Relaxed crystal structures

Sc4GaO (Cmcm), relaxed in r2SCAN:
{"group": "Cmcm", "cell": {"a": 4.518, "b": 15.522, "c": 6.04}, "sites": [["Sc", "4a", 0, 0, 0], ["Sc", "4c", 0, 0.3969, 0.25], ["Sc", "8f", 0, 0.1952, 0.007], ["Ga", "4c", 0, 0.6047, 0.25], ["O", "4c", 0, 0.9038, 0.25]]}

Pd2Cu5Ga (Pbam), relaxed in r2SCAN:
{"group": "Pbam", "cell": {"a": 5.254, "b": 10.494, "c": 3.676}, "sites": [["Pd", "4g", 0.2307, 0.3798, 0], ["Cu", "2b", 0, 0, 0.5], ["Cu", "4g", 0.2276, 0.1309, 0], ["Cu", "4h", 0.0206, 0.7517, 0.5], ["Ga", "2d", 0, 0.5, 0.5]]}

Pd2Cu5Ga (P4/mmm), relaxed in r2SCAN:
{"group": "P4/mmm", "cell": {"a": 3.67, "c": 7.521}, "sites": [["Pd", "1a", 0, 0, 0], ["Pd", "1b", 0, 0, 0.5], ["Ga", "1c", 0.5, 0.5, 0], ["Cu", "1d", 0.5, 0.5, 0.5], ["Cu", "4i", 0, 0.5, 0.2562]]}

Ca2RuGa3 (P63/mmc), relaxed in r2SCAN:
{"group": "P6_3/mmc", "cell": {"a": 5.535, "c": 8.666}, "sites": [["Ca", "4f", "1/3", "2/3", 0.0502], ["Ru", "2a", 0, 0, 0], ["Ga", "6h", 0.8407, 0.6814, 0.25]]}

Ba2PdGa7 (P-4m2), relaxed in r2SCAN:
{"group": "P-4m2", "cell": {"a": 4.538, "c": 10.712}, "sites": [["Ba", "2g", 0, 0.5, 0.2484], ["Pd", "1a", 0, 0, 0], ["Ga", "1b", 0.5, 0.5, 0], ["Ga", "1c", 0.5, 0.5, 0.5], ["Ga", "1d", 0, 0, 0.5], ["Ga", "2g", 0, 0.5, 0.6315], ["Ga", "2g", 0, 0.5, 0.882]]}

Ba2PdGa7 (P4mm), relaxed in r2SCAN:
{"group": "P4mm", "cell": {"a": 4.499, "c": 10.95}, "sites": [["Ba", "1a", 0, 0, 0], ["Ba", "1b", 0.5, 0.5, 0.4986], ["Pd", "1a", 0, 0, 0.3656], ["Ga", "1a", 0, 0, 0.6077], ["Ga", "1b", 0.5, 0.5, 0.1167], ["Ga", "1b", 0.5, 0.5, 0.8763], ["Ga", "2c", 0.5, 0, 0.2522], ["Ga", "2c", 0.5, 0, 0.7462]]}
